Relaxed structures from a DFT study of an adlayer of NH3 on Ir(111)

They can include metastable forms and reference structures, such as a clean host or a free molecule. Learned potentials proposed many of the starting structures, and made any amorphous part.

A slab (H3Ir96N), relaxed in rev-vdW-DF2 with the first 64 atoms held:
100
Lattice="10.9144 0 0 -5.4572 9.4522 0 0 0 27.5" pbc="T T F"
Ir 1.364 0.788 6
Ir 4.093 0.788 6
Ir 6.822 0.788 6
Ir 9.55 0.788 6
Ir 0 3.151 6
Ir 2.729 3.151 6
Ir 5.457 3.151 6
Ir 8.186 3.151 6
Ir -1.364 5.514 6
Ir 1.364 5.514 6
Ir 4.093 5.514 6
Ir 6.822 5.514 6
Ir -2.729 7.877 6
Ir 0 7.877 6
Ir 2.729 7.877 6
Ir 5.457 7.877 6
Ir 0 0 8.228
Ir 2.729 0 8.228
Ir 5.457 0 8.228
Ir 8.186 0 8.228
Ir -1.364 2.363 8.228
Ir 1.364 2.363 8.228
Ir 4.093 2.363 8.228
Ir 6.822 2.363 8.228
Ir -2.729 4.726 8.228
Ir 0 4.726 8.228
Ir 2.729 4.726 8.228
Ir 5.457 4.726 8.228
Ir -4.093 7.089 8.228
Ir -1.364 7.089 8.228
Ir 1.364 7.089 8.228
Ir 4.093 7.089 8.228
Ir 0 1.575 10.456
Ir 2.729 1.575 10.456
Ir 5.457 1.575 10.456
Ir 8.186 1.575 10.456
Ir -1.364 3.938 10.456
Ir 1.364 3.938 10.456
Ir 4.093 3.938 10.456
Ir 6.822 3.938 10.456
Ir -2.729 6.301 10.456
Ir 0 6.301 10.456
Ir 2.729 6.301 10.456
Ir 5.457 6.301 10.456
Ir -4.093 8.665 10.456
Ir -1.364 8.665 10.456
Ir 1.364 8.665 10.456
Ir 4.093 8.665 10.456
Ir 1.364 0.788 12.684
Ir 4.093 0.788 12.684
Ir 6.822 0.788 12.684
Ir 9.55 0.788 12.684
Ir 0 3.151 12.684
Ir 2.729 3.151 12.684
Ir 5.457 3.151 12.684
Ir 8.186 3.151 12.684
Ir -1.364 5.514 12.684
Ir 1.364 5.514 12.684
Ir 4.093 5.514 12.684
Ir 6.822 5.514 12.684
Ir -2.729 7.877 12.684
Ir 0 7.877 12.684
Ir 2.729 7.877 12.684
Ir 5.457 7.877 12.684
Ir -1.359 2.361 14.901
Ir 1.369 2.361 14.901
Ir 4.101 2.363 14.898
Ir 6.825 2.362 14.898
Ir -2.728 4.726 14.9
Ir 0.004 4.723 14.901
Ir 2.738 4.725 14.9
Ir 5.463 4.734 14.925
Ir -1.362 7.087 14.899
Ir 1.37 7.088 14.9
Ir 4.107 7.081 14.926
Ir 6.817 7.08 14.925
Ir -5.453 9.445 14.9
Ir -2.724 9.446 14.897
Ir 0.004 9.45 14.902
Ir 2.733 9.447 14.9
Ir 0.013 1.569 17.083
Ir 2.742 1.568 17.084
Ir 5.47 1.568 17.083
Ir 8.199 1.567 17.083
Ir -1.352 3.931 17.085
Ir 1.376 3.93 17.083
Ir 4.092 3.915 17.08
Ir 6.849 3.911 17.08
Ir -2.693 6.292 17.082
Ir 0.012 6.294 17.083
Ir 2.716 6.29 17.081
Ir -4.073 8.678 17.079
Ir -1.352 8.658 17.083
Ir 1.375 8.658 17.084
Ir 4.098 8.679 17.082
Ir 5.469 6.294 17.171
N 5.471 6.291 19.32
H 5.762 5.37 19.665
H 4.53 6.5 19.668
H 6.124 7.003 19.665

A slab (H6Ir96N2), relaxed in rev-vdW-DF2 with the first 64 atoms held:
104
Lattice="10.9144 0 0 -5.4572 9.4522 0 0 0 27.5" pbc="T T F"
Ir 1.364 0.788 6
Ir 4.093 0.788 6
Ir 6.822 0.788 6
Ir 9.55 0.788 6
Ir 0 3.151 6
Ir 2.729 3.151 6
Ir 5.457 3.151 6
Ir 8.186 3.151 6
Ir -1.364 5.514 6
Ir 1.364 5.514 6
Ir 4.093 5.514 6
Ir 6.822 5.514 6
Ir -2.729 7.877 6
Ir 0 7.877 6
Ir 2.729 7.877 6
Ir 5.457 7.877 6
Ir 0 0 8.228
Ir 2.729 0 8.228
Ir 5.457 0 8.228
Ir 8.186 0 8.228
Ir -1.364 2.363 8.228
Ir 1.364 2.363 8.228
Ir 4.093 2.363 8.228
Ir 6.822 2.363 8.228
Ir -2.729 4.726 8.228
Ir 0 4.726 8.228
Ir 2.729 4.726 8.228
Ir 5.457 4.726 8.228
Ir -4.093 7.089 8.228
Ir -1.364 7.089 8.228
Ir 1.364 7.089 8.228
Ir 4.093 7.089 8.228
Ir 0 1.575 10.456
Ir 2.729 1.575 10.456
Ir 5.457 1.575 10.456
Ir 8.186 1.575 10.456
Ir -1.364 3.938 10.456
Ir 1.364 3.938 10.456
Ir 4.093 3.938 10.456
Ir 6.822 3.938 10.456
Ir -2.729 6.301 10.456
Ir 0 6.301 10.456
Ir 2.729 6.301 10.456
Ir 5.457 6.301 10.456
Ir -4.093 8.665 10.456
Ir -1.364 8.665 10.456
Ir 1.364 8.665 10.456
Ir 4.093 8.665 10.456
Ir 1.364 0.788 12.684
Ir 4.093 0.788 12.684
Ir 6.822 0.788 12.684
Ir 9.55 0.788 12.684
Ir 0 3.151 12.684
Ir 2.729 3.151 12.684
Ir 5.457 3.151 12.684
Ir 8.186 3.151 12.684
Ir -1.364 5.514 12.684
Ir 1.364 5.514 12.684
Ir 4.093 5.514 12.684
Ir 6.822 5.514 12.684
Ir -2.729 7.877 12.684
Ir 0 7.877 12.684
Ir 2.729 7.877 12.684
Ir 5.457 7.877 12.684
Ir -1.355 2.363 14.898
Ir 1.369 2.37 14.921
Ir 4.097 2.365 14.897
Ir 6.825 2.361 14.896
Ir -2.728 4.727 14.897
Ir 0.012 4.718 14.922
Ir 2.729 4.72 14.925
Ir 5.46 4.733 14.919
Ir -1.361 7.086 14.894
Ir 1.371 7.083 14.898
Ir 4.105 7.078 14.92
Ir 6.819 7.081 14.922
Ir -5.45 9.446 14.894
Ir -2.725 9.447 14.892
Ir 2.732 9.448 14.898
Ir 0.005 9.451 14.901
Ir 2.756 1.55 17.081
Ir -0.003 1.552 17.077
Ir 5.47 1.568 17.084
Ir 8.197 1.567 17.081
Ir -1.377 3.927 17.081
Ir 4.115 3.913 17.08
Ir 6.846 3.912 17.079
Ir -2.693 6.293 17.079
Ir 0.005 6.317 17.081
Ir 2.723 6.311 17.081
Ir -4.074 8.679 17.077
Ir -1.353 8.657 17.081
Ir 1.375 8.661 17.083
Ir 4.097 8.678 17.081
Ir 1.373 3.929 17.16
Ir 5.471 6.297 17.156
N 1.334 3.904 19.311
N 5.516 6.317 19.308
H 0.484 3.422 19.621
H 6.351 6.823 19.619
H 2.16 3.406 19.66
H 1.33 4.868 19.659
H 5.548 5.353 19.655
H 4.677 6.791 19.659

A slab (H6Ir96N2), relaxed in rev-vdW-DF2 with the first 64 atoms held:
104
Lattice="10.9144 0 0 -5.4572 9.4522 0 0 0 27.5" pbc="T T F"
Ir 1.364 0.788 6
Ir 4.093 0.788 6
Ir 6.822 0.788 6
Ir 9.55 0.788 6
Ir 0 3.151 6
Ir 2.729 3.151 6
Ir 5.457 3.151 6
Ir 8.186 3.151 6
Ir -1.364 5.514 6
Ir 1.364 5.514 6
Ir 4.093 5.514 6
Ir 6.822 5.514 6
Ir -2.729 7.877 6
Ir 0 7.877 6
Ir 2.729 7.877 6
Ir 5.457 7.877 6
Ir 0 0 8.228
Ir 2.729 0 8.228
Ir 5.457 0 8.228
Ir 8.186 0 8.228
Ir -1.364 2.363 8.228
Ir 1.364 2.363 8.228
Ir 4.093 2.363 8.228
Ir 6.822 2.363 8.228
Ir -2.729 4.726 8.228
Ir 0 4.726 8.228
Ir 2.729 4.726 8.228
Ir 5.457 4.726 8.228
Ir -4.093 7.089 8.228
Ir -1.364 7.089 8.228
Ir 1.364 7.089 8.228
Ir 4.093 7.089 8.228
Ir 0 1.575 10.456
Ir 2.729 1.575 10.456
Ir 5.457 1.575 10.456
Ir 8.186 1.575 10.456
Ir -1.364 3.938 10.456
Ir 1.364 3.938 10.456
Ir 4.093 3.938 10.456
Ir 6.822 3.938 10.456
Ir -2.729 6.301 10.456
Ir 0 6.301 10.456
Ir 2.729 6.301 10.456
Ir 5.457 6.301 10.456
Ir -4.093 8.665 10.456
Ir -1.364 8.665 10.456
Ir 1.364 8.665 10.456
Ir 4.093 8.665 10.456
Ir 1.364 0.788 12.684
Ir 4.093 0.788 12.684
Ir 6.822 0.788 12.684
Ir 9.55 0.788 12.684
Ir 0 3.151 12.684
Ir 2.729 3.151 12.684
Ir 5.457 3.151 12.684
Ir 8.186 3.151 12.684
Ir -1.364 5.514 12.684
Ir 1.364 5.514 12.684
Ir 4.093 5.514 12.684
Ir 6.822 5.514 12.684
Ir -2.729 7.877 12.684
Ir 0 7.877 12.684
Ir 2.729 7.877 12.684
Ir 5.457 7.877 12.684
Ir -1.355 2.363 14.898
Ir 1.37 2.37 14.921
Ir 4.097 2.365 14.897
Ir 6.825 2.361 14.896
Ir -2.728 4.727 14.897
Ir 0.012 4.718 14.922
Ir 2.729 4.72 14.925
Ir 5.46 4.733 14.92
Ir -1.361 7.086 14.894
Ir 1.371 7.083 14.898
Ir 4.105 7.078 14.92
Ir 6.819 7.081 14.922
Ir -5.45 9.446 14.894
Ir -2.725 9.447 14.892
Ir 2.732 9.448 14.898
Ir 0.005 9.451 14.901
Ir 2.756 1.55 17.081
Ir -0.003 1.553 17.077
Ir 5.47 1.568 17.084
Ir 8.197 1.568 17.082
Ir -1.377 3.927 17.082
Ir 4.115 3.913 17.081
Ir 6.845 3.913 17.079
Ir -2.693 6.293 17.079
Ir 0.005 6.317 17.081
Ir 2.724 6.311 17.081
Ir -4.074 8.679 17.077
Ir -1.352 8.657 17.081
Ir 1.375 8.661 17.083
Ir 4.097 8.678 17.081
Ir 1.373 3.929 17.16
Ir 5.471 6.297 17.156
N 1.337 3.902 19.311
N 5.516 6.317 19.308
H 0.48 3.433 19.623
H 6.369 6.794 19.619
H 2.154 3.391 19.658
H 1.348 4.866 19.661
H 5.516 5.352 19.656
H 4.695 6.819 19.659

A slab (H6Ir96N2), relaxed in rev-vdW-DF2 with the first 64 atoms held:
104
Lattice="10.9144 0 0 -5.4572 9.4522 0 0 0 27.5" pbc="T T F"
Ir 1.364 0.788 6
Ir 4.093 0.788 6
Ir 6.822 0.788 6
Ir 9.55 0.788 6
Ir 0 3.151 6
Ir 2.729 3.151 6
Ir 5.457 3.151 6
Ir 8.186 3.151 6
Ir -1.364 5.514 6
Ir 1.364 5.514 6
Ir 4.093 5.514 6
Ir 6.822 5.514 6
Ir -2.729 7.877 6
Ir 0 7.877 6
Ir 2.729 7.877 6
Ir 5.457 7.877 6
Ir 0 0 8.228
Ir 2.729 0 8.228
Ir 5.457 0 8.228
Ir 8.186 0 8.228
Ir -1.364 2.363 8.228
Ir 1.364 2.363 8.228
Ir 4.093 2.363 8.228
Ir 6.822 2.363 8.228
Ir -2.729 4.726 8.228
Ir 0 4.726 8.228
Ir 2.729 4.726 8.228
Ir 5.457 4.726 8.228
Ir -4.093 7.089 8.228
Ir -1.364 7.089 8.228
Ir 1.364 7.089 8.228
Ir 4.093 7.089 8.228
Ir 0 1.575 10.456
Ir 2.729 1.575 10.456
Ir 5.457 1.575 10.456
Ir 8.186 1.575 10.456
Ir -1.364 3.938 10.456
Ir 1.364 3.938 10.456
Ir 4.093 3.938 10.456
Ir 6.822 3.938 10.456
Ir -2.729 6.301 10.456
Ir 0 6.301 10.456
Ir 2.729 6.301 10.456
Ir 5.457 6.301 10.456
Ir -4.093 8.665 10.456
Ir -1.364 8.665 10.456
Ir 1.364 8.665 10.456
Ir 4.093 8.665 10.456
Ir 1.364 0.788 12.684
Ir 4.093 0.788 12.684
Ir 6.822 0.788 12.684
Ir 9.55 0.788 12.684
Ir 0 3.151 12.684
Ir 2.729 3.151 12.684
Ir 5.457 3.151 12.684
Ir 8.186 3.151 12.684
Ir -1.364 5.514 12.684
Ir 1.364 5.514 12.684
Ir 4.093 5.514 12.684
Ir 6.822 5.514 12.684
Ir -2.729 7.877 12.684
Ir 0 7.877 12.684
Ir 2.729 7.877 12.684
Ir 5.457 7.877 12.684
Ir 0.005 0.006 14.922
Ir 2.733 0.002 14.899
Ir 5.462 0.005 14.921
Ir 8.191 0.002 14.899
Ir -1.353 2.356 14.919
Ir 1.363 2.356 14.92
Ir 4.104 2.356 14.92
Ir 6.82 2.356 14.921
Ir -2.724 4.719 14.894
Ir 0.005 4.718 14.9
Ir 2.733 4.719 14.894
Ir 5.462 4.719 14.901
Ir -4.09 7.088 14.897
Ir -1.357 7.089 14.895
Ir 1.367 7.088 14.896
Ir 4.101 7.089 14.897
Ir 2.742 1.563 17.078
Ir 8.198 1.563 17.078
Ir -1.36 3.954 17.081
Ir 1.381 3.953 17.079
Ir 4.097 3.954 17.082
Ir 6.838 3.952 17.08
Ir -2.715 6.293 17.083
Ir 0.013 6.296 17.082
Ir 2.742 6.294 17.082
Ir 5.47 6.296 17.082
Ir -4.068 8.638 17.081
Ir -1.366 8.643 17.081
Ir 1.389 8.638 17.08
Ir 4.091 8.643 17.082
Ir 0.012 1.57 17.158
Ir 5.469 1.569 17.161
N 0.018 1.578 19.308
N 5.472 1.557 19.311
H 4.642 1.055 19.643
H 6.317 1.081 19.644
H -0.851 2.006 19.643
H 0.819 2.126 19.639
H 0.087 0.615 19.653
H 5.457 2.522 19.655

A slab (H6Ir96N2), relaxed in rev-vdW-DF2 with the first 64 atoms held:
104
Lattice="10.9144 0 0 -5.4572 9.4522 0 0 0 27.5" pbc="T T F"
Ir 1.364 0.788 6
Ir 4.093 0.788 6
Ir 6.822 0.788 6
Ir 9.55 0.788 6
Ir 0 3.151 6
Ir 2.729 3.151 6
Ir 5.457 3.151 6
Ir 8.186 3.151 6
Ir -1.364 5.514 6
Ir 1.364 5.514 6
Ir 4.093 5.514 6
Ir 6.822 5.514 6
Ir -2.729 7.877 6
Ir 0 7.877 6
Ir 2.729 7.877 6
Ir 5.457 7.877 6
Ir 0 0 8.228
Ir 2.729 0 8.228
Ir 5.457 0 8.228
Ir 8.186 0 8.228
Ir -1.364 2.363 8.228
Ir 1.364 2.363 8.228
Ir 4.093 2.363 8.228
Ir 6.822 2.363 8.228
Ir -2.729 4.726 8.228
Ir 0 4.726 8.228
Ir 2.729 4.726 8.228
Ir 5.457 4.726 8.228
Ir -4.093 7.089 8.228
Ir -1.364 7.089 8.228
Ir 1.364 7.089 8.228
Ir 4.093 7.089 8.228
Ir 0 1.575 10.456
Ir 2.729 1.575 10.456
Ir 5.457 1.575 10.456
Ir 8.186 1.575 10.456
Ir -1.364 3.938 10.456
Ir 1.364 3.938 10.456
Ir 4.093 3.938 10.456
Ir 6.822 3.938 10.456
Ir -2.729 6.301 10.456
Ir 0 6.301 10.456
Ir 2.729 6.301 10.456
Ir 5.457 6.301 10.456
Ir -4.093 8.665 10.456
Ir -1.364 8.665 10.456
Ir 1.364 8.665 10.456
Ir 4.093 8.665 10.456
Ir 1.364 0.788 12.684
Ir 4.093 0.788 12.684
Ir 6.822 0.788 12.684
Ir 9.55 0.788 12.684
Ir 0 3.151 12.684
Ir 2.729 3.151 12.684
Ir 5.457 3.151 12.684
Ir 8.186 3.151 12.684
Ir -1.364 5.514 12.684
Ir 1.364 5.514 12.684
Ir 4.093 5.514 12.684
Ir 6.822 5.514 12.684
Ir -2.729 7.877 12.684
Ir 0 7.877 12.684
Ir 2.729 7.877 12.684
Ir 5.457 7.877 12.684
Ir 5.463 0.003 14.925
Ir -1.358 2.362 14.892
Ir 1.369 2.362 14.894
Ir 4.106 2.357 14.922
Ir 6.818 2.355 14.921
Ir -2.719 4.723 14.894
Ir 0.006 4.732 14.922
Ir 2.728 4.725 14.897
Ir 5.462 4.718 14.898
Ir -4.087 7.088 14.898
Ir -1.348 7.084 14.92
Ir 1.359 7.083 14.92
Ir 4.096 7.088 14.896
Ir -5.454 9.449 14.901
Ir -2.72 9.45 14.898
Ir 2.729 9.448 14.897
Ir 0.012 1.569 17.081
Ir 2.718 1.563 17.081
Ir 8.222 1.565 17.081
Ir -1.367 3.914 17.077
Ir 1.389 3.911 17.079
Ir 4.096 3.955 17.082
Ir 6.84 3.952 17.077
Ir -2.738 6.291 17.081
Ir 2.763 6.293 17.079
Ir 5.47 6.295 17.082
Ir -4.084 8.657 17.083
Ir -1.375 8.664 17.081
Ir 1.397 8.658 17.081
Ir 4.106 8.658 17.084
Ir 5.47 1.572 17.16
Ir 0.011 6.292 17.156
N 5.474 1.617 19.311
N 0.016 6.243 19.308
H 5.454 2.594 19.623
H 0.014 5.266 19.62
H 4.645 1.127 19.661
H 6.325 1.163 19.658
H -0.822 6.717 19.659
H 0.859 6.713 19.656

A slab (H9Ir96N3), relaxed in rev-vdW-DF2 with the first 64 atoms held:
108
Lattice="10.9144 0 0 -5.4572 9.4522 0 0 0 27.5" pbc="T T F"
Ir 1.364 0.788 6
Ir 4.093 0.788 6
Ir 6.822 0.788 6
Ir 9.55 0.788 6
Ir 0 3.151 6
Ir 2.729 3.151 6
Ir 5.457 3.151 6
Ir 8.186 3.151 6
Ir -1.364 5.514 6
Ir 1.364 5.514 6
Ir 4.093 5.514 6
Ir 6.822 5.514 6
Ir -2.729 7.877 6
Ir 0 7.877 6
Ir 2.729 7.877 6
Ir 5.457 7.877 6
Ir 0 0 8.228
Ir 2.729 0 8.228
Ir 5.457 0 8.228
Ir 8.186 0 8.228
Ir -1.364 2.363 8.228
Ir 1.364 2.363 8.228
Ir 4.093 2.363 8.228
Ir 6.822 2.363 8.228
Ir -2.729 4.726 8.228
Ir 0 4.726 8.228
Ir 2.729 4.726 8.228
Ir 5.457 4.726 8.228
Ir -4.093 7.089 8.228
Ir -1.364 7.089 8.228
Ir 1.364 7.089 8.228
Ir 4.093 7.089 8.228
Ir 0 1.575 10.456
Ir 2.729 1.575 10.456
Ir 5.457 1.575 10.456
Ir 8.186 1.575 10.456
Ir -1.364 3.938 10.456
Ir 1.364 3.938 10.456
Ir 4.093 3.938 10.456
Ir 6.822 3.938 10.456
Ir -2.729 6.301 10.456
Ir 0 6.301 10.456
Ir 2.729 6.301 10.456
Ir 5.457 6.301 10.456
Ir -4.093 8.665 10.456
Ir -1.364 8.665 10.456
Ir 1.364 8.665 10.456
Ir 4.093 8.665 10.456
Ir 1.364 0.788 12.684
Ir 4.093 0.788 12.684
Ir 6.822 0.788 12.684
Ir 9.55 0.788 12.684
Ir 0 3.151 12.684
Ir 2.729 3.151 12.684
Ir 5.457 3.151 12.684
Ir 8.186 3.151 12.684
Ir -1.364 5.514 12.684
Ir 1.364 5.514 12.684
Ir 4.093 5.514 12.684
Ir 6.822 5.514 12.684
Ir -2.729 7.877 12.684
Ir 0 7.877 12.684
Ir 2.729 7.877 12.684
Ir 5.457 7.877 12.684
Ir 5.463 0.005 14.919
Ir -1.355 2.364 14.893
Ir 1.372 2.37 14.917
Ir 4.105 2.36 14.923
Ir 6.818 2.356 14.916
Ir 0.01 4.719 14.92
Ir 2.731 4.717 14.922
Ir 5.461 4.728 14.921
Ir 8.186 4.724 14.893
Ir -1.358 7.087 14.888
Ir 1.369 7.081 14.893
Ir 4.105 7.079 14.916
Ir 6.82 7.082 14.919
Ir -5.45 9.444 14.892
Ir -2.719 9.45 14.891
Ir 2.728 9.451 14.895
Ir 2.733 1.549 17.084
Ir -0.001 1.552 17.076
Ir 5.471 1.563 17.148
Ir 8.221 1.567 17.077
Ir -1.379 3.928 17.08
Ir 1.368 3.932 17.148
Ir 4.106 3.936 17.088
Ir 6.85 3.932 17.08
Ir -2.693 6.292 17.08
Ir 0.004 6.318 17.079
Ir 2.726 6.307 17.081
Ir 5.472 6.301 17.147
Ir -1.368 8.642 17.077
Ir 1.391 8.638 17.078
Ir -4.075 8.68 17.076
Ir 4.096 8.68 17.081
N 5.52 1.487 19.302
N 1.289 3.928 19.302
N 5.52 6.371 19.301
H 5.49 0.504 19.594
H 6.388 1.923 19.63
H 1.262 2.956 19.63
H 0.44 4.42 19.597
H 6.381 6.847 19.592
H 4.703 6.893 19.633
H 4.705 1.986 19.671
H 2.117 4.407 19.668
H 5.508 5.414 19.666

A slab (H9Ir96N3), relaxed in rev-vdW-DF2 with the first 64 atoms held:
108
Lattice="10.9144 0 0 -5.4572 9.4522 0 0 0 27.5" pbc="T T F"
Ir 1.364 0.788 6
Ir 4.093 0.788 6
Ir 6.822 0.788 6
Ir 9.55 0.788 6
Ir 0 3.151 6
Ir 2.729 3.151 6
Ir 5.457 3.151 6
Ir 8.186 3.151 6
Ir -1.364 5.514 6
Ir 1.364 5.514 6
Ir 4.093 5.514 6
Ir 6.822 5.514 6
Ir -2.729 7.877 6
Ir 0 7.877 6
Ir 2.729 7.877 6
Ir 5.457 7.877 6
Ir 0 0 8.228
Ir 2.729 0 8.228
Ir 5.457 0 8.228
Ir 8.186 0 8.228
Ir -1.364 2.363 8.228
Ir 1.364 2.363 8.228
Ir 4.093 2.363 8.228
Ir 6.822 2.363 8.228
Ir -2.729 4.726 8.228
Ir 0 4.726 8.228
Ir 2.729 4.726 8.228
Ir 5.457 4.726 8.228
Ir -4.093 7.089 8.228
Ir -1.364 7.089 8.228
Ir 1.364 7.089 8.228
Ir 4.093 7.089 8.228
Ir 0 1.575 10.456
Ir 2.729 1.575 10.456
Ir 5.457 1.575 10.456
Ir 8.186 1.575 10.456
Ir -1.364 3.938 10.456
Ir 1.364 3.938 10.456
Ir 4.093 3.938 10.456
Ir 6.822 3.938 10.456
Ir -2.729 6.301 10.456
Ir 0 6.301 10.456
Ir 2.729 6.301 10.456
Ir 5.457 6.301 10.456
Ir -4.093 8.665 10.456
Ir -1.364 8.665 10.456
Ir 1.364 8.665 10.456
Ir 4.093 8.665 10.456
Ir 1.364 0.788 12.684
Ir 4.093 0.788 12.684
Ir 6.822 0.788 12.684
Ir 9.55 0.788 12.684
Ir 0 3.151 12.684
Ir 2.729 3.151 12.684
Ir 5.457 3.151 12.684
Ir 8.186 3.151 12.684
Ir -1.364 5.514 12.684
Ir 1.364 5.514 12.684
Ir 4.093 5.514 12.684
Ir 6.822 5.514 12.684
Ir -2.729 7.877 12.684
Ir 0 7.877 12.684
Ir 2.729 7.877 12.684
Ir 5.457 7.877 12.684
Ir -1.361 2.357 14.89
Ir 1.374 2.363 14.9
Ir 4.098 2.367 14.917
Ir 6.826 2.359 14.894
Ir -2.725 4.732 14.916
Ir 0.003 4.728 14.892
Ir 2.738 4.719 14.915
Ir 5.459 4.721 14.922
Ir -4.082 7.078 14.917
Ir -1.362 7.084 14.923
Ir 1.368 7.095 14.914
Ir 4.095 7.085 14.896
Ir -5.455 9.449 14.892
Ir -2.72 9.446 14.892
Ir 0.012 9.443 14.913
Ir 2.728 9.446 14.919
Ir 0.01 1.567 17.08
Ir 2.723 1.554 17.078
Ir 5.474 1.57 17.078
Ir 8.205 1.589 17.079
Ir -1.339 3.914 17.079
Ir 1.352 3.926 17.082
Ir 6.842 3.914 17.08
Ir -2.718 6.294 17.149
Ir 0.022 6.277 17.079
Ir 2.745 6.297 17.077
Ir 5.451 6.309 17.083
Ir -4.088 8.677 17.081
Ir -1.368 8.675 17.08
Ir 1.377 8.659 17.146
Ir 4.128 8.658 17.079
Ir 4.101 3.929 17.151
N 4.061 3.899 19.304
N -2.711 6.3 19.303
N 1.415 8.675 19.301
H 3.221 3.394 19.607
H 4.901 3.421 19.644
H 4.034 4.865 19.646
H -1.904 5.761 19.635
H 7.334 5.871 19.634
H -2.653 7.271 19.628
H 1.425 7.707 19.637
H 0.58 9.163 19.64
H 2.26 9.166 19.611

A slab (H9Ir96N3), relaxed in rev-vdW-DF2 with the first 64 atoms held:
108
Lattice="10.9144 0 0 -5.4572 9.4522 0 0 0 27.5" pbc="T T F"
Ir 1.364 0.788 6
Ir 4.093 0.788 6
Ir 6.822 0.788 6
Ir 9.55 0.788 6
Ir 0 3.151 6
Ir 2.729 3.151 6
Ir 5.457 3.151 6
Ir 8.186 3.151 6
Ir -1.364 5.514 6
Ir 1.364 5.514 6
Ir 4.093 5.514 6
Ir 6.822 5.514 6
Ir -2.729 7.877 6
Ir 0 7.877 6
Ir 2.729 7.877 6
Ir 5.457 7.877 6
Ir 0 0 8.228
Ir 2.729 0 8.228
Ir 5.457 0 8.228
Ir 8.186 0 8.228
Ir -1.364 2.363 8.228
Ir 1.364 2.363 8.228
Ir 4.093 2.363 8.228
Ir 6.822 2.363 8.228
Ir -2.729 4.726 8.228
Ir 0 4.726 8.228
Ir 2.729 4.726 8.228
Ir 5.457 4.726 8.228
Ir -4.093 7.089 8.228
Ir -1.364 7.089 8.228
Ir 1.364 7.089 8.228
Ir 4.093 7.089 8.228
Ir 0 1.575 10.456
Ir 2.729 1.575 10.456
Ir 5.457 1.575 10.456
Ir 8.186 1.575 10.456
Ir -1.364 3.938 10.456
Ir 1.364 3.938 10.456
Ir 4.093 3.938 10.456
Ir 6.822 3.938 10.456
Ir -2.729 6.301 10.456
Ir 0 6.301 10.456
Ir 2.729 6.301 10.456
Ir 5.457 6.301 10.456
Ir -4.093 8.665 10.456
Ir -1.364 8.665 10.456
Ir 1.364 8.665 10.456
Ir 4.093 8.665 10.456
Ir 1.364 0.788 12.684
Ir 4.093 0.788 12.684
Ir 6.822 0.788 12.684
Ir 9.55 0.788 12.684
Ir 0 3.151 12.684
Ir 2.729 3.151 12.684
Ir 5.457 3.151 12.684
Ir 8.186 3.151 12.684
Ir -1.364 5.514 12.684
Ir 1.364 5.514 12.684
Ir 4.093 5.514 12.684
Ir 6.822 5.514 12.684
Ir -2.729 7.877 12.684
Ir 0 7.877 12.684
Ir 2.729 7.877 12.684
Ir 5.457 7.877 12.684
Ir 1.369 2.356 14.893
Ir 4.103 2.357 14.9
Ir 6.827 2.365 14.914
Ir 9.552 2.357 14.901
Ir 0.002 4.725 14.892
Ir 2.737 4.725 14.892
Ir 5.468 4.721 14.918
Ir 8.187 4.721 14.915
Ir -4.087 7.086 14.897
Ir -1.359 7.091 14.915
Ir 1.369 7.091 14.9
Ir 4.098 7.092 14.916
Ir -2.718 9.446 14.918
Ir 0.002 9.446 14.914
Ir 2.739 9.447 14.914
Ir 5.457 9.446 14.918
Ir 0.017 1.588 17.082
Ir 2.732 1.589 17.081
Ir 5.461 1.573 17.076
Ir 8.202 1.572 17.079
Ir -1.33 3.93 17.08
Ir 1.378 3.931 17.082
Ir 4.083 3.928 17.081
Ir -2.724 6.298 17.077
Ir 0.024 6.275 17.079
Ir 2.725 6.28 17.08
Ir 5.474 6.296 17.078
Ir -4.079 8.653 17.079
Ir 1.378 8.652 17.078
Ir 4.105 8.657 17.149
Ir 6.834 3.93 17.154
Ir -1.35 8.657 17.151
N 6.838 3.934 19.305
N -1.336 8.651 19.303
N 4.103 8.654 19.302
H 6.043 3.378 19.637
H 7.72 3.531 19.637
H 6.748 4.903 19.628
H -1.515 7.697 19.631
H 3.938 7.697 19.631
H -0.415 8.967 19.624
H 5.011 8.994 19.634
H -2.065 9.288 19.64
H 3.353 9.273 19.627
